Relaxed surfaces of GaRh (Pm-3m)

Miller indices refer to the conventional cell with roughly a = 3.0 Å. A slab's termination, or an adsorbate's site, needn't be the most stable one. Unless it was free, the lattice is the bulk crystal's, which may come from another functional.

A (110) slab (4 Ga and 4 Rh atoms), relaxed in RPBE:
8
Lattice="3.0581 0 0 0 4.3248 0 0 0 20.8273" pbc="T T F"
Ga 0 2.162 7.044
Rh 1.529 0 7.285
Ga 0 0 9.321
Rh 1.529 2.162 9.394
Rh 1.529 0 11.434
Ga 0 2.162 11.506
Rh 1.529 2.162 13.543
Ga 0 0 13.783

A (110) slab with H added as an adsorbate (8 Ga, 1 H and 8 Rh atoms), relaxed in RPBE with the first 8 atoms held:
17
Lattice="3.0581 4.3248 0 -3.0581 4.3248 0 0 0 20.8273" pbc="T T F"
Ga 0 2.162 5.794
Ga 0 6.487 5.794
Rh -1.529 4.325 6.035
Rh 1.529 4.325 6.035
Ga 0 0 8.071
Rh -1.529 2.162 8.144
Rh 1.529 2.162 8.144
Ga 0 4.325 8.071
Rh 1.53 4.292 10.18
Rh -1.529 4.356 10.181
Ga -0.017 2.162 10.256
Ga 0.017 6.487 10.256
Rh 1.528 6.487 12.28
Rh 1.527 2.168 12.388
Ga -3.055 4.326 12.529
Ga -0.002 4.327 12.529
H -1.536 6.444 13.985

A (110) slab with H added as an adsorbate (8 Ga, 1 H and 8 Rh atoms), relaxed in RPBE with the first 8 atoms held:
17
Lattice="3.0581 4.3248 0 -3.0581 4.3248 0 0 0 20.8273" pbc="T T F"
Ga 0 2.162 5.794
Ga 0 6.487 5.794
Rh -1.529 4.325 6.035
Rh 1.529 4.325 6.035
Ga 0 0 8.071
Rh -1.529 2.162 8.144
Rh 1.529 2.162 8.144
Ga 0 4.325 8.071
Ga 0 2.162 10.24
Rh -1.529 4.324 10.193
Rh 1.529 4.324 10.193
Ga 0 6.486 10.261
Rh -1.446 2.161 12.343
Rh 1.446 2.161 12.343
Ga 0 4.416 12.516
Ga 0 8.555 12.517
H 0 2.15 13.456
